Relaxed structures: Fm-3m LiBr(100) on F-43m CuCl(110)

4 cells of LiBr(100) on 3 of CuCl(110), with [001] along [001]; the film is strained by +3.9% and −2.1% in the plane and −0.2% along its normal. The learned potential PET-MAD placed the film on the substrate, for up to three pairs of terminations. DFT then relaxed up to 6 Å on each side of the interface, with the rest of the substrate held and the rest of the film rigid, and the same atoms of each slab alone.

The interface (28 Br, 36 Cl, 36 Cu and 28 Li atoms), relaxed in r2SCAN+rVV10:
128
Lattice="0 5.3291 0 -11.3048 0 0 0 0 53.76" pbc="T T F"
Cl -11.293 3.621 6.747
Cl -7.525 3.621 6.747
Cl -3.757 3.621 6.747
Cu -9.406 2.866 7.813
Cu -5.638 2.866 7.813
Cu -1.87 2.866 7.813
Cu -11.29 4.483 8.785
Cu -7.521 4.483 8.785
Cu -3.753 4.483 8.785
Cl -9.414 0.84 8.887
Cl -5.646 0.84 8.887
Cl -1.877 0.84 8.887
Cu -9.425 2.542 10.354
Cu -5.656 2.542 10.354
Cu -1.888 2.542 10.354
Cl -7.537 3.783 10.92
Cl -3.769 3.783 10.92
Cl -0.001 3.783 10.92
Cu -7.536 0 12.608
Cu -3.768 0 12.608
Cu 0 0 12.608
Cl -9.421 1.332 12.608
Cl -5.652 1.332 12.608
Cl -1.884 1.332 12.608
Cu -9.421 2.665 14.492
Cu -5.652 2.665 14.492
Cu -1.884 2.665 14.492
Cl -7.536 3.997 14.492
Cl -3.768 3.997 14.492
Cl 0 3.997 14.492
Cu -7.536 0 16.377
Cu -3.768 0 16.377
Cu 0 0 16.377
Cl -9.421 1.332 16.377
Cl -5.652 1.332 16.377
Cl -1.884 1.332 16.377
Cu -9.421 2.665 18.261
Cu -5.652 2.665 18.261
Cu -1.884 2.665 18.261
Cl -7.536 3.997 18.261
Cl -3.768 3.997 18.261
Cl 0 3.997 18.261
Cu -7.536 0 20.145
Cu -3.768 0 20.145
Cu 0 0 20.145
Cl -9.421 1.332 20.145
Cl -5.652 1.332 20.145
Cl -1.884 1.332 20.145
Cu -9.421 2.665 22.029
Cu -5.652 2.665 22.029
Cu -1.884 2.665 22.029
Cl -7.536 3.997 22.029
Cl -3.768 3.997 22.029
Cl 0 3.997 22.029
Cl -9.426 1.14 23.686
Cl -5.744 1.143 23.775
Cl -1.795 1.151 23.784
Cu -3.766 0.05 24.21
Cu -11.225 5.121 24.193
Cu -7.629 5.127 24.193
Cl -7.523 3.515 25.745
Cl -0.01 3.512 25.748
Cu -9.418 2.012 25.75
Cl -3.774 3.715 25.8
Cu -5.067 1.838 25.862
Cu -2.488 1.84 25.877
Cu -10.732 0.053 26.772
Cu -8.1 0.058 26.772
Cu -3.775 0.24 27.447
Cl -1.626 0.742 27.624
Cl -5.917 0.767 27.631
Cl -9.421 1.418 27.96
Br -3.821 4.793 30.455
Li -3.932 2.137 30.83
Br -6.695 2.16 30.776
Br -0.989 2.161 30.779
Br -9.505 4.739 30.773
Li -9.57 2.088 30.871
Li -6.793 4.816 30.88
Li -1.062 4.822 30.853
Li -6.708 2.147 33.398
Br -3.846 2.136 33.432
Li -1.025 2.148 33.395
Li -9.537 4.778 33.417
Li -3.858 4.801 33.439
Br -9.498 2.116 33.51
Br -6.63 4.808 33.482
Br -1.062 4.809 33.483
Li -9.504 2.135 36.177
Br -6.678 2.135 36.177
Li -3.852 2.135 36.177
Br -1.026 2.135 36.177
Br -9.504 4.8 36.177
Li -6.678 4.8 36.177
Br -3.852 4.8 36.177
Li -1.026 4.8 36.177
Br -9.504 2.135 38.892
Li -6.678 2.135 38.892
Br -3.852 2.135 38.892
Li -1.026 2.135 38.892
Li -9.504 4.8 38.892
Br -6.678 4.8 38.892
Li -3.852 4.8 38.892
Br -1.026 4.8 38.892
Li -9.504 2.135 41.608
Br -6.678 2.135 41.608
Li -3.852 2.135 41.608
Br -1.026 2.135 41.608
Br -9.504 4.8 41.608
Li -6.678 4.8 41.608
Br -3.852 4.8 41.608
Li -1.026 4.8 41.608
Br -9.505 2.131 44.279
Br -3.852 2.131 44.279
Br -6.679 4.796 44.279
Br -1.026 4.796 44.279
Li -6.66 2.137 44.364
Li -1.007 2.137 44.364
Li -9.486 4.802 44.364
Li -3.833 4.802 44.364
Li -9.501 2.143 46.833
Li -3.848 2.143 46.833
Li -6.674 4.807 46.833
Li -1.022 4.807 46.833
Br -6.674 2.139 47.063
Br -1.021 2.139 47.063
Br -9.5 4.803 47.063
Br -3.848 4.803 47.063

The strained slab of Fm-3m LiBr(100) alone (28 Br and 28 Li atoms), relaxed in r2SCAN+rVV10:
56
Lattice="0 5.3291 0 -11.3048 0 0 0 0 30.24" pbc="T T F"
Br -9.485 4.796 6.947
Br -6.656 2.135 6.952
Br -1.009 2.146 6.952
Br -3.833 4.803 6.965
Li -9.602 2.132 7.19
Li -3.961 2.14 7.182
Li -6.804 4.796 7.193
Li -1.15 4.809 7.189
Li -6.696 2.142 9.634
Li -1.042 2.149 9.625
Li -9.537 4.803 9.647
Br -9.49 2.136 9.737
Br -3.838 2.142 9.729
Br -6.666 4.805 9.734
Li -3.874 4.808 9.652
Br -1.009 4.811 9.734
Li -9.502 2.14 12.408
Br -6.676 2.14 12.408
Li -3.85 2.14 12.408
Br -1.024 2.14 12.408
Br -9.502 4.804 12.408
Li -6.676 4.804 12.408
Br -3.85 4.804 12.408
Li -1.024 4.804 12.408
Br -9.502 2.14 15.123
Li -6.676 2.14 15.123
Br -3.85 2.14 15.123
Li -1.024 2.14 15.123
Li -9.502 4.804 15.123
Br -6.676 4.804 15.123
Li -3.85 4.804 15.123
Br -1.024 4.804 15.123
Li -9.502 2.14 17.838
Br -6.676 2.14 17.838
Li -3.85 2.14 17.838
Br -1.024 2.14 17.838
Br -9.502 4.804 17.838
Li -6.676 4.804 17.838
Br -3.85 4.804 17.838
Li -1.024 4.804 17.838
Br -9.503 2.135 20.509
Br -3.85 2.135 20.509
Br -6.677 4.8 20.509
Br -1.024 4.8 20.509
Li -6.658 2.141 20.595
Li -1.005 2.141 20.595
Li -9.484 4.806 20.595
Li -3.832 4.806 20.595
Li -9.498 2.147 23.063
Li -3.846 2.147 23.063
Li -6.672 4.811 23.063
Li -1.02 4.811 23.063
Br -6.672 2.143 23.293
Br -1.019 2.143 23.293
Br -9.498 4.808 23.293
Br -3.846 4.808 23.293
